Relaxed point defects in Cd7Mg5Sn12As24 (C2)

Each is one defect in a periodic cell, named by the atoms that it adds and removes. Nearby atoms may have rearranged, and its site needn't be the most stable one. Unless it was free, the lattice is the bulk crystal's, which may come from another functional.

One interstitial Sn atom (As24Cd7Mg5Sn13, charge +1, atomic moments summing to 0.6 μB), relaxed in r2SCAN:
49
Lattice="9.6766 -5.9897 -0.001 9.6766 5.9897 -0.001 -3.871 0 11.6109" pbc="T T T"
As 4.884 -1.476 0.007
Cd 9.643 5.909 0.08
Sn 12.583 -3.107 0.873
As 7.679 -4.493 0.991
As 7.776 1.418 1.018
Cd 12.648 2.972 1.002
Sn 15.305 -0.29 1.606
As 10.948 -1.303 1.842
Mg 5.803 -0.004 1.936
As 10.674 4.436 2.01
Cd 9.025 -2.673 2.803
As 3.846 1.465 2.871
Sn 8.733 2.945 2.928
As 13.692 1.533 2.98
Sn 6.771 -4.364 3.735
As 6.78 4.463 3.779
As 6.64 -1.477 3.924
Mg 11.776 0.043 3.939
Sn 1.857 0.082 3.872
As 9.621 -4.393 4.847
As 9.723 1.408 4.802
Cd 4.861 2.953 4.837
Sn 4.445 -2.748 5.037
As 12.604 -1.516 5.842
Sn 7.791 -0.034 5.815
Mg 7.756 5.899 5.884
As 2.622 -1.207 6.016
As 5.717 -4.473 6.714
Sn 10.668 -2.974 6.81
As 5.864 1.462 6.78
Cd 10.572 2.917 6.792
As 8.741 -1.484 7.756
Sn 13.537 -0.014 7.774
Mg 3.956 0.067 7.829
As 8.68 4.472 7.791
Cd 6.796 -3.039 8.664
As 1.903 1.406 8.654
Sn 6.761 3.001 8.713
As 11.632 1.485 8.754
Mg 9.643 0.058 9.629
As 4.872 -1.501 9.685
Sn -0.007 -0.03 9.701
As 4.826 4.464 9.679
As 7.681 -4.59 10.617
Sn 2.925 -2.961 10.634
As 7.746 1.532 10.627
Cd 2.989 2.819 10.593
As 10.553 -1.756 11.256
Sn 5.846 0.032 11.571

As in place of one Cd atom (As25Cd6Mg5Sn12, charge +3), relaxed in r2SCAN:
48
Lattice="9.6766 -5.9897 -0.001 9.6766 5.9897 -0.001 -3.871 0 11.6109" pbc="T T T"
As 4.942 -1.519 0.032
Sn 9.688 -0.001 0.007
As 9.685 5.979 -0.001
As 7.823 -4.554 0.945
Cd 12.632 2.966 0.863
Sn 12.518 -2.987 1.048
As 7.752 1.441 0.987
As 10.631 4.55 1.845
Sn 15.446 -0.091 1.917
As 10.671 -1.419 1.977
Mg 5.825 -0.002 1.957
As 3.889 1.492 2.881
As 13.595 1.518 2.875
Sn 8.65 2.989 2.864
Cd 8.775 -2.953 2.953
As 6.755 -1.479 3.877
Mg 11.692 0.027 3.92
Sn 1.931 0.12 3.874
As 6.797 4.521 3.872
Sn 4.842 -2.97 4.817
As 9.695 1.51 4.785
Cd 4.845 3.005 4.845
As 9.663 -4.491 4.888
As 2.884 -1.469 5.727
Mg -1.921 -0.005 5.813
Sn 7.758 0.021 5.801
As 12.594 -1.496 5.887
As 5.806 -4.516 6.708
Cd 10.643 3.001 6.749
Sn 10.632 -2.968 6.79
As 5.789 1.492 6.795
Mg 3.833 0.012 7.712
As 8.69 4.495 7.745
As 8.725 -1.47 7.751
Sn 13.561 0.076 7.755
Cd 6.707 -2.964 8.624
As 1.877 1.489 8.711
As 11.607 1.487 8.714
Sn 6.834 2.961 8.719
As 4.833 -1.443 9.662
Sn 0.034 -0.106 9.699
Mg 9.691 -0.003 9.663
As 4.862 4.512 9.758
Sn 2.966 -2.996 10.557
As 7.743 1.44 10.613
As 7.666 -4.554 10.665
Cd 2.849 2.934 10.726
As 10.561 -1.535 11.583

Mg in place of one As atom (As23Cd7Mg6Sn12, charge +1), relaxed in r2SCAN:
48
Lattice="9.6766 -5.9897 -0.001 9.6766 5.9897 -0.001 -3.871 0 11.6109" pbc="T T T"
As 4.916 -1.461 0.034
Sn 9.69 0.009 0.017
Cd 12.668 2.965 0.915
As 7.761 -4.515 0.953
Sn 12.639 -3.019 0.956
As 7.723 1.429 0.985
As 10.764 -1.46 1.948
Sn 15.499 0.001 1.923
As 10.703 4.406 1.886
Mg 5.805 -0.012 2.025
Cd 8.652 -2.802 2.712
Sn 8.756 2.969 2.834
As 3.778 1.411 2.877
As 13.572 1.468 2.91
Sn 1.64 0.106 3.798
As 6.821 4.467 3.796
Mg 11.652 0.018 3.925
As 6.798 -1.483 3.972
Cd 4.744 3.042 4.723
Sn 4.873 -3.029 4.826
As 9.668 1.485 4.792
As 2.995 -1.393 5.695
As 12.467 -1.532 5.825
Sn 7.748 0.072 5.884
Mg 7.376 5.77 5.911
Sn 10.298 -2.958 6.467
Mg 0.935 0.109 6.559
As 5.775 1.561 6.713
Cd 10.78 2.951 6.7
As 5.742 -4.483 6.806
Sn 13.461 -0.026 7.719
As 8.745 -1.332 7.819
Mg 3.919 0.04 7.769
As 8.777 4.535 7.765
As 1.841 1.551 8.573
Cd 6.818 -2.899 8.663
Sn 6.732 2.972 8.671
As 11.625 1.518 8.757
As 4.861 4.518 9.628
As 4.846 -1.455 9.696
Mg 9.712 0.064 9.739
Sn 0.027 0.065 9.774
As 7.739 -4.444 10.627
Sn 2.947 -2.962 10.639
As 7.727 1.503 10.6
Cd 2.953 2.961 10.625
As 10.668 -1.495 11.596
Cd 5.859 5.948 11.608

Mg in place of one As atom (As23Cd7Mg6Sn12, charge +3), relaxed in r2SCAN:
48
Lattice="9.6766 -5.9897 -0.001 9.6766 5.9897 -0.001 -3.871 0 11.6109" pbc="T T T"
Cd 9.649 -5.938 0.008
Sn 12.664 -2.949 0.904
Cd 12.55 2.95 0.909
As 7.673 -4.463 0.972
As 7.831 1.445 1.001
Mg 5.699 0.186 1.546
As 10.817 -1.395 1.943
As 10.619 4.445 1.89
Sn 15.509 -0.052 1.951
Cd 9.073 -3.166 2.712
As 3.859 1.432 2.943
As 13.572 1.469 2.867
Sn 8.722 2.982 2.911
Sn 1.814 -0.038 3.819
As 6.817 4.482 3.871
Mg 11.644 0.037 3.971
Mg 4.977 -0.068 4.846
As 9.68 1.483 4.812
As 9.662 -4.481 4.883
Sn 4.741 -3.176 4.882
Cd 4.899 3.024 4.945
Sn 7.76 -0.121 5.648
As 2.913 -1.484 5.796
As 12.595 -1.49 5.823
Mg 17.393 0.014 5.768
As 5.831 -4.502 6.806
Sn 10.681 -2.984 6.783
As 5.901 1.414 6.866
Cd 10.513 2.921 6.865
As 8.763 -1.467 7.666
As 8.638 4.546 7.724
Sn 13.545 -0.011 7.756
Mg 3.888 0.007 7.873
Cd 6.858 -2.955 8.711
As 1.912 1.462 8.684
As 11.638 1.467 8.731
Sn 6.787 3.031 8.768
Sn -0.017 -0.002 9.648
Mg 9.708 -0.03 9.636
As 4.861 -1.536 9.708
As 4.844 4.501 9.691
Sn 2.912 -2.995 10.618
As 7.766 1.431 10.581
Cd 2.957 2.907 10.636
As 7.777 -4.491 10.676
As 0.946 -1.544 11.537
As 10.727 -1.504 11.578
Sn 5.854 -0.028 11.585

Mg in place of one As atom (As23Cd7Mg6Sn12, charge -1), loosely relaxed in r2SCAN:
48
Lattice="9.6766 -5.9897 -0.001 9.6766 5.9897 -0.001 -3.871 0 11.6109" pbc="T T T"
As 4.886 -1.532 0.028
Sn 9.74 -0.04 0.03
Cd 9.671 -5.842 0.069
Sn 12.583 -2.948 0.966
As 7.799 1.435 1.032
Cd 12.616 2.878 0.975
As 7.734 -4.357 1.134
Mg 5.908 -0.093 1.908
Sn 15.507 -0.026 1.894
As 10.689 4.489 1.894
As 10.585 -1.576 1.991
As 13.533 1.327 2.899
As 3.915 1.399 2.91
Sn 8.805 2.981 2.924
Cd 8.345 -2.67 3.209
As 6.859 4.499 3.844
Mg 11.614 -0.065 3.886
Sn 1.857 -0.035 3.899
Sn 5.102 -2.98 4.489
As 9.659 -4.455 4.833
As 9.76 1.492 4.825
Mg 4.919 -0.074 4.932
Cd 4.964 2.98 4.953
Sn 7.882 -0.402 5.089
Mg 7.757 -5.965 5.817
As 2.945 -1.563 5.794
As 12.596 -1.548 5.831
As 5.769 -4.479 6.645
Sn 10.656 -3.035 6.804
As 6.14 1.313 6.753
Cd 10.536 3.028 6.855
As 8.713 -1.435 7.49
Sn 13.541 0.035 7.718
Mg 3.983 0.004 7.798
As 8.61 4.556 7.822
Cd 6.834 -2.981 8.564
As 1.995 1.429 8.7
As 11.597 1.475 8.743
Sn 6.613 3.034 8.731
Mg 9.6 -0.03 9.558
As 4.874 -1.537 9.71
Sn 0.039 -0.001 9.714
As 4.769 4.621 9.765
As 7.812 -4.435 10.62
As 7.715 1.483 10.588
Sn 2.939 -3.033 10.661
Cd 2.899 2.95 10.673
As 10.627 -1.493 11.561

Mg in place of one As atom (As23Cd7Mg6Sn12, charge -3), loosely relaxed in r2SCAN:
48
Lattice="9.6766 -5.9897 -0.001 9.6766 5.9897 -0.001 -3.871 0 11.6109" pbc="T T T"
As 14.691 -1.548 0.055
Sn 9.635 -0.233 0.184
Cd 12.561 2.932 0.866
As 7.741 -4.332 0.951
Sn 12.66 -2.985 0.97
As 7.74 1.442 0.951
Mg 5.754 -0.026 1.895
Sn 15.548 0.09 1.932
As 10.708 4.53 1.922
As 10.677 -1.676 2.134
Sn 8.799 2.997 2.824
As 3.75 1.372 2.857
As 13.631 1.58 2.92
Cd 8.819 -3.312 3.282
As 6.922 -1.403 3.83
Mg 11.716 0.037 3.851
As 6.96 4.623 3.89
Sn 1.584 0.21 4.046
Cd 4.836 2.966 4.626
Sn 4.996 -2.899 4.833
As 9.776 1.559 4.797
Mg 8.41 -5.285 5.204
As 3.154 -1.314 5.744
As 12.594 -1.478 5.777
Sn 7.794 0.14 5.817
Sn 10.526 -3.171 6.402
Cd 10.766 3.271 6.64
Mg 6.307 4.636 6.615
As 5.917 -4.617 6.66
As 6.006 1.784 6.884
As -0.778 -0.917 7.239
As 8.816 -1.437 7.659
Mg 4.008 0.191 7.738
Sn 13.388 0.173 7.692
Cd 6.819 -2.937 8.596
As 2.025 1.691 8.597
As 11.374 1.593 8.672
Sn 7.35 3.047 8.997
As 5.065 4.624 9.416
Sn 0.099 0.196 9.479
As 4.813 -1.479 9.656
Mg 9.701 -0.155 9.744
Cd 3.198 3.055 10.528
As 7.817 -4.411 10.598
Sn 2.827 -2.957 10.561
As 7.714 1.105 10.811
As 0.898 -1.403 11.46
Cd 5.795 -5.944 11.573

Mg in place of one As atom (As23Cd7Mg6Sn12, charge +2, atomic moments summing to 0.6 μB), relaxed in r2SCAN:
48
Lattice="9.6766 -5.9897 -0.001 9.6766 5.9897 -0.001 -3.871 0 11.6109" pbc="T T T"
Cd 9.645 -5.952 0.002
Sn 12.637 -2.96 0.916
As 7.657 -4.483 0.97
As 7.819 1.438 1.028
Cd 12.57 2.909 0.96
Mg 5.711 0.136 1.606
Sn 15.462 -0.051 1.94
As 10.64 4.465 1.892
As 10.764 -1.421 1.951
Cd 9.022 -3.19 2.739
As 3.853 1.433 2.948
As 13.544 1.419 2.904
Sn 8.743 3 2.918
Sn 1.827 -0.049 3.862
As 6.82 4.496 3.862
Mg 11.634 0.018 3.963
Sn 5.006 -3.035 4.679
Mg 5.007 -0.065 4.844
As 9.733 1.539 4.834
As 9.648 -4.496 4.906
Cd 4.908 3.03 4.949
Sn 7.805 -0.059 5.636
As 2.974 -1.523 5.747
As 12.581 -1.503 5.828
Mg 17.368 0.01 5.806
As 5.788 -4.483 6.736
Sn 10.669 -2.985 6.802
As 5.905 1.416 6.88
Cd 10.592 2.986 6.876
As 8.747 -1.459 7.666
Sn 13.549 0.016 7.729
As 8.645 4.537 7.744
Mg 3.861 -0.025 7.824
Cd 6.831 -2.987 8.654
As 1.92 1.451 8.693
As 11.623 1.459 8.743
Sn 6.768 3.041 8.778
Mg 9.68 -0.029 9.643
As 4.852 -1.541 9.692
Sn -0.021 0 9.664
As 4.813 4.507 9.68
Sn 2.908 -2.998 10.621
As 7.745 1.442 10.599
As 7.762 -4.482 10.662
Cd 2.943 2.901 10.658
As 0.939 -1.551 11.553
As 10.695 -1.519 11.574
Sn 5.834 -0.034 11.585

Mg in place of one As atom (As23Cd7Mg6Sn12, charge -2, atomic moments summing to 0.4 μB), relaxed in r2SCAN:
48
Lattice="9.6766 -5.9897 -0.001 9.6766 5.9897 -0.001 -3.871 0 11.6109" pbc="T T T"
As 14.713 -1.562 0.052
Sn 9.638 -0.223 0.187
Cd 12.578 2.929 0.849
As 7.756 -4.384 0.947
Sn 12.697 -3.015 0.957
As 7.745 1.45 0.954
Mg 5.793 -0.039 1.901
Sn 15.545 0.072 1.939
As 10.712 4.498 1.89
As 10.733 -1.678 2.119
Sn 8.792 3.005 2.829
As 3.793 1.367 2.868
As 13.617 1.563 2.896
Cd 8.847 -3.239 3.193
As 6.911 -1.452 3.863
Mg 11.716 0.037 3.858
As 6.984 4.663 3.914
Sn 1.613 0.163 3.961
Cd 4.836 2.992 4.633
Sn 4.926 -2.902 4.807
As 9.762 1.542 4.785
Mg 8.436 -5.275 5.268
As 12.588 -1.465 5.789
As 3.085 -1.312 5.754
Sn 7.788 0.134 5.822
Sn 10.476 -3.088 6.448
As 5.886 -4.559 6.648
Cd 10.724 3.236 6.649
Mg 6.286 4.661 6.624
As 5.983 1.768 6.854
As -0.814 -0.943 7.276
As 8.8 -1.384 7.707
Mg 3.995 0.19 7.731
Sn 13.387 0.168 7.717
Cd 6.823 -2.922 8.602
As 2 1.683 8.565
As 11.393 1.609 8.71
Sn 7.34 2.995 8.949
As 5.093 4.607 9.402
Sn 0.094 0.186 9.487
As 4.815 -1.472 9.667
Mg 9.717 -0.127 9.783
Cd 3.205 3.045 10.497
As 7.82 -4.414 10.591
Sn 2.843 -2.935 10.59
As 7.709 1.118 10.816
As 0.908 -1.397 11.479
Cd 5.818 -5.965 11.55

Cd in place of one As atom (As23Cd8Mg5Sn12, charge +1), loosely relaxed in r2SCAN:
48
Lattice="9.6766 -5.9897 -0.001 9.6766 5.9897 -0.001 -3.871 0 11.6109" pbc="T T T"
As 4.829 -1.473 0.015
Cd 12.784 2.711 0.803
As 7.596 1.268 0.892
As 7.72 -4.447 1.03
Sn 12.641 -2.95 1.04
As 10.678 -1.467 1.94
Cd 10.638 4.549 1.947
Mg 5.719 -0.073 2.037
Sn 15.48 0 1.95
Sn 8.62 2.8 2.697
Cd 8.775 -2.98 3.002
As 13.54 1.487 2.992
As 4.036 1.657 2.973
As 6.946 4.543 3.791
As 6.76 -1.516 3.925
Mg 11.569 0.021 3.896
Sn 2.101 0.162 3.856
As 9.605 1.493 4.772
As 9.767 -4.508 4.903
Sn 4.839 -2.972 4.907
Cd 4.955 3.177 4.924
As 2.93 -1.438 5.81
As 12.544 -1.444 5.829
Mg -1.856 0.002 5.784
Sn 7.719 0.005 5.832
As 5.826 -4.569 6.744
Cd 10.643 3.01 6.7
Sn 10.644 -2.967 6.796
As 5.793 1.499 6.794
Mg 3.874 0.009 7.75
Sn 13.519 0.029 7.741
As 8.682 4.488 7.747
As 8.719 -1.478 7.765
Cd 6.771 -3.049 8.703
As 1.923 1.472 8.683
As 11.593 1.51 8.711
Sn 6.761 3.002 8.69
As 4.809 -1.54 9.642
As 4.782 4.439 9.643
Sn 0.014 -0.023 9.651
Mg 9.672 0.015 9.666
Sn 2.89 -3.001 10.642
As 7.645 1.419 10.577
As 7.839 -4.487 10.714
Cd 2.83 2.945 10.676
Cd 5.669 -5.775 11.305
As 10.627 -1.439 11.607
Sn 5.756 -0.086 11.593

Cd in place of one As atom (As23Cd8Mg5Sn12, charge -1), relaxed in r2SCAN:
48
Lattice="9.6766 -5.9897 -0.001 9.6766 5.9897 -0.001 -3.871 0 11.6109" pbc="T T T"
Sn 9.63 -0.023 0.046
As 14.524 -1.454 0.053
Cd 12.636 2.951 0.631
As 7.819 -4.573 1.017
Sn 12.63 -2.972 1.042
As 7.642 1.347 1.048
Cd 10.723 4.424 1.796
As 10.681 -1.467 1.969
Mg 5.72 -0.073 1.996
Sn 15.456 0.038 2.008
As 13.495 1.616 2.847
Sn 8.601 3.053 2.848
Cd 8.745 -3.007 2.977
As 3.917 1.532 2.96
Sn 1.94 0.02 3.847
As 6.747 -1.515 3.921
Mg 11.582 0.119 3.854
As 6.695 4.536 3.94
As 9.58 1.519 4.788
As 9.736 -4.499 4.923
Sn 4.803 -2.981 4.868
Cd 4.752 3.079 4.907
As 12.468 -1.397 5.805
Mg -1.883 0 5.793
Sn 7.727 0.018 5.822
As 2.941 -1.439 5.852
As 5.814 -4.547 6.737
Cd 10.661 2.976 6.734
Sn 10.596 -2.935 6.79
As 5.775 1.49 6.773
Sn 13.543 -0.004 7.726
As 8.719 -1.415 7.785
Mg 3.901 -0.006 7.789
As 8.691 4.485 7.761
Cd 6.8 -2.994 8.648
As 1.951 1.508 8.663
As 11.653 1.487 8.743
Sn 6.77 2.962 8.684
As 4.79 4.413 9.631
As 4.874 -1.515 9.693
Sn 0.079 -0.026 9.661
Mg 9.749 -0.015 9.691
As 7.687 1.327 10.511
As 7.895 -4.426 10.624
Sn 3.012 -3.045 10.657
Cd 2.857 2.894 10.741
Cd 5.879 -5.908 11.306
As 1.084 -1.527 11.571

Cd in place of one As atom (As23Cd8Mg5Sn12, charge -3), loosely relaxed in r2SCAN:
48
Lattice="9.6766 -5.9897 -0.001 9.6766 5.9897 -0.001 -3.871 0 11.6109" pbc="T T T"
Sn 9.71 -0.227 0.231
Cd 12.612 2.803 0.842
As 7.696 -4.462 1.006
Sn 12.564 -3.046 1.029
As 7.788 1.377 1.058
Mg 5.82 -0.108 1.88
Sn 15.465 -0.051 1.886
As 10.718 4.375 1.866
As 10.524 -1.849 2.19
As 3.937 1.377 2.83
As 13.586 1.451 2.947
Sn 8.782 2.944 2.897
Cd 8.468 -3.588 3.456
As 6.686 4.304 3.736
Sn 1.967 -0.055 3.798
Mg 11.603 -0.073 3.827
As 6.844 -1.503 3.88
Sn 4.921 -2.994 4.863
As 9.727 1.482 4.852
Cd 4.731 2.852 4.893
Mg 16.939 0.11 5.437
Cd 0.102 1.01 5.425
As 3.105 -1.431 5.748
As 12.585 -1.415 5.833
Sn 7.723 0.065 5.844
Cd 10.734 3.164 6.705
Sn 10.681 -2.892 6.844
As 5.742 -4.46 6.88
As 5.881 1.583 6.899
As -0.717 -0.925 7.224
As 8.773 -1.338 7.808
Mg 3.949 0.067 7.772
Sn 13.456 0.07 7.795
As 11.475 1.551 8.722
Sn 7.115 3.2 8.721
Cd 6.847 -2.895 8.756
As 2.116 1.661 8.798
Sn 0.121 0.144 9.498
As 4.883 4.523 9.586
As 4.81 -1.488 9.751
Mg 9.599 0.072 9.803
As 7.807 -4.507 10.639
Sn 2.875 -3.003 10.622
As 7.54 1.306 10.671
Cd 3.047 3.04 10.807
As 0.92 -1.483 11.482
As 10.585 -1.533 11.605
Cd 15.456 -0.015 11.6

Cd in place of one As atom (As23Cd8Mg5Sn12, charge +2, atomic moments summing to 0.5 μB), relaxed in r2SCAN:
48
Lattice="9.6766 -5.9897 -0.001 9.6766 5.9897 -0.001 -3.871 0 11.6109" pbc="T T T"
As 4.9 -1.439 0.001
Cd 12.843 2.769 0.794
As 7.655 1.347 0.893
As 7.728 -4.473 1.032
Sn 12.611 -2.94 1.003
As 10.671 -1.469 1.947
Sn 15.459 -0.004 1.925
Cd 10.621 4.558 1.93
Mg 5.78 -0.051 2.028
Sn 8.549 2.808 2.821
As 4.009 1.619 2.909
Cd 8.767 -2.985 2.979
As 13.536 1.495 2.967
As 6.853 4.533 3.822
As 6.773 -1.511 3.917
Mg 11.576 0.026 3.879
Sn 2.113 0.177 3.947
As 9.623 1.486 4.807
As 9.735 -4.514 4.893
Sn 4.853 -2.985 4.876
Cd 4.867 3.097 4.935
As 2.931 -1.481 5.809
As 12.525 -1.442 5.817
Mg -1.883 -0.006 5.804
Sn 7.717 -0.013 5.84
As 5.816 -4.555 6.74
Cd 10.627 3.002 6.746
Sn 10.648 -2.974 6.801
As 5.799 1.481 6.8
Sn 13.521 0.026 7.727
As 8.727 -1.485 7.77
Mg 3.882 -0.013 7.753
As 8.677 4.491 7.751
Cd 6.777 -3.048 8.695
As 1.934 1.457 8.669
As 11.61 1.505 8.721
Sn 6.757 3.003 8.689
Sn 0.025 -0.023 9.644
As 4.777 4.438 9.629
As 4.84 -1.531 9.655
Mg 9.67 0.039 9.666
Sn 2.928 -3.007 10.641
As 7.664 1.463 10.598
Cd 2.813 2.96 10.645
As 7.838 -4.498 10.695
Cd 5.672 -5.782 11.287
As 10.612 -1.446 11.589
Sn 5.788 -0.068 11.603

Cd in place of one Sn atom (As24Cd8Mg5Sn11, charge -2), relaxed in r2SCAN:
48
Lattice="9.6766 -5.9897 -0.001 9.6766 5.9897 -0.001 -3.871 0 11.6109" pbc="T T T"
As 14.518 -1.509 0.012
As 4.843 -1.437 0.009
As 7.709 -4.475 0.943
Cd 12.594 2.965 0.946
Sn 12.578 -3 0.953
As 7.752 1.459 1.008
As 10.675 -1.47 1.93
Mg 5.816 0.003 1.941
Sn 15.483 0.005 1.943
As 10.649 4.475 1.974
Cd 8.716 -2.996 2.91
As 3.861 1.452 2.859
As 13.562 1.49 2.939
Sn 8.703 2.994 2.916
As 6.774 -1.445 3.875
Sn 1.95 -0.014 3.896
Mg 11.629 -0.02 3.888
As 6.779 4.501 3.881
As 9.671 -4.554 4.844
As 9.688 1.5 4.832
Cd 4.758 3.001 4.836
Sn 4.901 -2.997 4.862
Mg 7.714 -5.959 5.815
As 2.95 -1.488 5.818
As 12.53 -1.476 5.795
Sn 7.756 0.026 5.827
As 5.807 -4.511 6.717
Sn 10.665 -2.977 6.703
As 5.821 1.503 6.801
Cd 10.633 3.004 6.847
As 8.772 -1.457 7.74
Cd 13.542 0.018 7.713
Mg 3.887 0.015 7.751
As 8.638 4.518 7.758
Cd 6.763 -2.972 8.603
As 1.908 1.485 8.66
As 11.605 1.471 8.735
Sn 6.741 3.006 8.77
As 4.833 4.49 9.64
As 4.793 -1.501 9.687
Sn -0.021 0.021 9.667
Mg 9.732 0.02 9.685
As 7.727 -4.464 10.622
Sn 2.827 -3.005 10.598
As 7.747 1.426 10.62
Cd 2.955 2.971 10.631
Sn 5.796 -0.014 11.605
Cd 5.789 5.932 11.587

Sn in place of one Cd atom (As24Cd6Mg5Sn13, charge +2), relaxed in r2SCAN:
48
Lattice="9.6766 -5.9897 -0.001 9.6766 5.9897 -0.001 -3.871 0 11.6109" pbc="T T T"
As 4.908 -1.492 0.015
Sn 9.684 0.003 0.006
Cd 12.641 2.954 0.9
As 7.731 -4.477 0.979
Sn 12.557 -2.977 1.031
As 7.749 1.459 0.984
Sn 15.455 -0.054 1.939
Mg 5.825 0.001 1.949
As 10.667 4.475 1.946
As 10.672 -1.438 1.958
As 3.881 1.479 2.882
As 13.574 1.493 2.907
Sn 8.664 2.976 2.891
Cd 8.755 -2.947 2.957
As 6.752 -1.474 3.88
Mg 11.653 0.019 3.901
Sn 1.941 0.071 3.897
As 6.803 4.52 3.875
Sn 4.842 -2.977 4.823
As 9.677 1.489 4.799
Cd 4.845 3.001 4.838
As 9.671 -4.5 4.877
As 2.911 -1.471 5.776
As 12.573 -1.493 5.84
Mg -1.923 -0.001 5.814
Sn 7.749 0.012 5.806
As 5.804 -4.514 6.72
Sn 10.635 -2.976 6.78
As 5.802 1.483 6.787
Cd 10.644 2.997 6.75
As 8.734 -1.465 7.745
Mg 3.862 0.009 7.726
Sn 13.546 0.052 7.722
As 8.691 4.499 7.743
Cd 6.728 -2.955 8.633
As 1.905 1.476 8.684
As 11.607 1.479 8.715
Sn 6.823 2.96 8.696
As 4.827 -1.457 9.672
Sn 0.032 -0.062 9.679
Mg 9.687 -0.003 9.675
As 4.829 4.461 9.66
As 7.758 -4.477 10.629
Sn 2.929 -2.982 10.573
As 7.739 1.455 10.613
Cd 2.849 2.939 10.685
As 10.593 -1.508 11.604
Sn 5.812 5.984 11.606
